Relaxed point defects in Hf2Ta3C5 (C2/m)

Each is one defect in a periodic cell, named by the atoms that it adds and removes. Nearby atoms may have rearranged, and its site needn't be the most stable one. Unless it was free, the lattice is the bulk crystal's, which may come from another functional.

Cu in place of one Hf atom (C40CuHf15Ta24), relaxed in r2SCAN:
80
Lattice="3.8657 -6.3967 -6.8215 -3.8657 -6.3967 6.8215 -2.892 0 -13.6397" pbc="T T T"
Cu -0.491 -6.397 -14.978
C -1.54 -8.041 -14.325
C -1.54 -4.752 -14.325
Ta -2.903 -9.615 -13.612
Ta -2.882 -6.397 -13.646
Ta -2.903 -3.178 -13.612
C 1.066 -6.397 -12.931
Hf -0.454 -7.966 -12.325
Hf -0.454 -4.828 -12.325
C -1.96 -9.591 -11.58
C -1.965 -6.397 -11.593
C -1.96 -3.203 -11.58
Ta -3.37 -8.009 -10.893
Ta 1.945 -6.397 -10.865
Ta -3.37 -4.785 -10.893
Ta -3.385 -11.23 -10.842
Ta -3.385 -1.563 -10.842
C -4.817 -9.599 -10.222
C 0.5 -7.996 -10.244
C -4.815 -6.397 -10.223
C 0.5 -4.798 -10.244
C -4.817 -3.194 -10.222
Ta -0.921 -9.549 -9.588
Ta -0.925 -6.397 -9.571
Ta -0.921 -3.244 -9.588
C -2.322 -11.174 -8.899
C -2.365 -7.998 -8.882
C 2.958 -6.397 -8.877
C -2.365 -4.795 -8.882
C -2.322 -1.62 -8.899
Hf -3.836 -9.64 -8.183
Hf 1.468 -7.991 -8.183
Hf -3.839 -6.397 -8.176
Hf 1.468 -4.803 -8.183
Hf -3.836 -3.153 -8.183
C -0.042 -9.594 -7.528
C -5.349 -7.999 -7.517
C -0.041 -6.397 -7.521
C -5.349 -4.795 -7.517
C -0.042 -3.2 -7.528
Ta -1.469 -11.232 -6.868
Ta -1.469 -1.562 -6.868
Ta -1.446 -8.014 -6.837
Ta 3.855 -6.397 -6.81
Ta -1.446 -4.779 -6.837
C -2.839 -9.605 -6.127
C 2.468 -7.998 -6.111
C -2.842 -6.397 -6.117
C 2.468 -4.795 -6.111
C -2.839 -3.189 -6.127
Hf 0.954 -9.589 -5.456
Hf -4.353 -8.005 -5.453
Hf 0.947 -6.397 -5.479
Hf -4.353 -4.789 -5.453
Hf 0.954 -3.205 -5.456
C -0.508 -11.192 -4.757
C -0.524 -7.997 -4.752
C -0.524 -4.796 -4.752
C -0.508 -1.602 -4.757
C -5.827 -6.397 -4.747
Ta -1.923 -9.623 -4.093
Ta -1.929 -6.397 -4.084
Ta -1.923 -3.171 -4.093
C -3.365 -7.997 -3.416
C 1.937 -6.397 -3.418
C -3.365 -4.797 -3.416
Ta 0.509 -11.188 -2.721
Ta 0.521 -7.985 -2.726
Ta -4.876 -6.397 -2.717
Ta 0.521 -4.809 -2.726
Ta 0.509 -1.606 -2.721
C -0.918 -9.599 -2.062
C -0.921 -6.397 -2.056
C -0.918 -3.195 -2.062
Hf -2.409 -8.002 -1.367
Hf -2.409 -4.792 -1.367
C -3.905 -6.397 -0.706
C -1.4 -7.995 0.708
C -1.4 -4.798 0.708
Hf -2.915 -6.397 1.369

Cu in place of one Ta atom (C40CuHf16Ta23), relaxed in r2SCAN:
80
Lattice="3.8657 -6.3967 -6.8215 -3.8657 -6.3967 6.8215 -2.892 0 -13.6397" pbc="T T T"
Hf 0.061 -6.406 -15.023
C -1.496 -7.997 -14.343
C -1.493 -4.803 -14.344
Ta -2.888 -6.402 -13.635
Ta -2.899 -3.184 -13.623
C 1.021 -6.4 -12.954
Hf -0.471 -8.004 -12.286
Hf -0.472 -4.794 -12.285
C -1.967 -9.601 -11.576
C -1.96 -6.399 -11.581
C -1.968 -3.201 -11.578
Ta -3.358 -11.232 -10.883
Ta -3.378 -8.013 -10.879
Ta 1.961 -6.399 -10.909
Ta -3.373 -4.783 -10.879
Ta -3.351 -1.576 -10.874
C -4.82 -9.597 -10.228
C 0.486 -7.998 -10.238
C -4.817 -6.4 -10.226
C 0.49 -4.801 -10.239
C -4.82 -3.204 -10.226
Ta -0.966 -9.627 -9.566
Ta -0.951 -6.39 -9.573
Ta -0.965 -3.146 -9.565
C -2.412 -11.137 -8.87
C -2.367 -7.992 -8.878
C 2.929 -6.4 -8.891
C -2.372 -4.807 -8.876
C -2.398 -1.659 -8.877
Hf -3.873 -9.574 -8.162
Hf 1.454 -8.001 -8.198
Hf -3.864 -6.402 -8.169
Hf 1.452 -4.792 -8.198
Hf -3.882 -3.233 -8.163
C -0.044 -9.597 -7.526
C -5.362 -7.996 -7.512
C -0.054 -6.398 -7.528
C -5.363 -4.807 -7.51
C -0.046 -3.2 -7.528
Ta -1.433 -11.222 -6.851
Ta 3.841 -6.397 -6.87
Ta -1.437 -1.58 -6.88
Ta -1.456 -8.008 -6.824
Ta -1.456 -4.785 -6.827
C -2.841 -9.599 -6.118
C 2.457 -8.003 -6.128
C -2.845 -6.402 -6.106
C 2.456 -4.795 -6.126
C -2.844 -3.203 -6.119
Hf 0.971 -9.605 -5.459
Hf 0.964 -6.399 -5.465
Hf 0.968 -3.189 -5.464
Hf -4.378 -7.974 -5.412
Hf -4.377 -4.831 -5.417
C -0.505 -11.201 -4.767
C -0.52 -8 -4.759
C -5.894 -6.406 -4.821
C -0.521 -4.798 -4.759
C -0.511 -1.602 -4.765
Ta -1.908 -9.634 -4.102
Ta -1.974 -6.417 -4.068
Ta -1.913 -3.176 -4.104
C -3.32 -8.062 -3.439
C 1.931 -6.401 -3.412
C -3.312 -4.746 -3.439
Ta 0.493 -11.209 -2.739
Ta 0.501 -8.003 -2.741
Ta 0.505 -4.795 -2.744
Ta 0.494 -1.597 -2.737
Cu -4.702 -6.011 -2.503
C -0.923 -9.599 -2.064
C -0.921 -6.4 -2.065
C -0.92 -3.199 -2.063
Hf -2.436 -7.985 -1.383
Hf -2.411 -4.806 -1.371
C -3.888 -6.402 -0.625
Ta -0.011 -9.611 0.015
C -1.388 -8.001 0.697
C -1.386 -4.797 0.699
Hf -2.883 -6.399 1.385

Cu in place of one C atom (C39CuHf16Ta24), relaxed in r2SCAN:
80
Lattice="3.8657 -6.3967 -6.8215 -3.8657 -6.3967 6.8215 -2.892 0 -13.6397" pbc="T T T"
Ta 0.973 -6.395 -20.412
Cu -0.956 -6.395 -17.049
Hf 0.083 -6.395 -14.877
C -1.489 -7.994 -14.337
C -1.489 -4.796 -14.337
Ta -2.889 -9.593 -13.638
Ta -2.889 -3.197 -13.639
C 1.03 -6.395 -12.921
Hf -0.498 -8.005 -12.27
Hf -0.498 -4.785 -12.27
C -1.941 -9.568 -11.587
C -1.968 -6.395 -11.573
C -1.941 -3.222 -11.587
Ta -3.264 -11.069 -10.945
Ta -3.402 -7.971 -10.891
Ta 1.911 -6.395 -10.915
Ta -3.402 -4.819 -10.891
Ta -3.264 -1.721 -10.945
C -4.822 -9.581 -10.228
C 0.49 -7.983 -10.229
C -4.822 -6.395 -10.228
C 0.49 -4.806 -10.23
C -4.822 -3.209 -10.228
Ta -0.945 -9.576 -9.547
Ta -0.931 -6.395 -9.544
Ta -0.945 -3.214 -9.547
C -2.358 -11.184 -8.877
C -2.365 -7.993 -8.876
C 2.949 -6.395 -8.886
C -2.365 -4.797 -8.876
C -2.358 -1.606 -8.877
Hf -3.852 -9.613 -8.189
Hf 1.478 -8.005 -8.189
Hf -3.844 -6.395 -8.183
Hf 1.478 -4.785 -8.189
Hf -3.852 -3.177 -8.189
C -0.043 -9.592 -7.519
C -5.354 -7.993 -7.522
C -0.05 -6.395 -7.538
C -5.354 -4.797 -7.522
C -0.043 -3.198 -7.519
Ta -1.424 -11.181 -6.834
Ta -1.462 -8.005 -6.803
Ta -1.462 -4.785 -6.803
Ta -1.424 -1.609 -6.834
C -2.843 -9.594 -6.118
C 2.469 -7.993 -6.122
C -2.845 -6.395 -6.118
C 2.469 -4.796 -6.122
C -2.843 -3.195 -6.118
Hf 0.897 -6.395 -5.582
Hf -4.327 -7.981 -5.465
Hf -4.327 -4.809 -5.465
Hf 0.966 -9.574 -5.449
Hf 0.966 -3.216 -5.449
C -0.521 -11.193 -4.761
C -0.528 -8.003 -4.761
C -5.808 -6.395 -4.762
C -0.528 -4.787 -4.761
C -0.521 -1.597 -4.762
Ta -1.941 -9.611 -4.091
Ta -1.904 -6.395 -4.053
Ta -1.941 -3.179 -4.091
C -3.376 -7.994 -3.408
C -3.376 -4.796 -3.408
Ta -4.848 -6.395 -2.762
Ta 0.516 -11.216 -2.747
Ta 0.378 -8.118 -2.692
Ta 0.378 -4.672 -2.692
Ta 0.516 -1.574 -2.747
C -0.945 -9.619 -2.05
C -0.944 -6.395 -2.054
C -0.945 -3.171 -2.05
Hf -2.424 -7.981 -1.351
Hf -2.424 -4.809 -1.351
C -3.906 -6.395 -0.698
Ta 0.007 -6.395 -0.047
C -1.397 -7.993 0.706
C -1.397 -4.797 0.706
Hf -2.908 -6.395 1.367
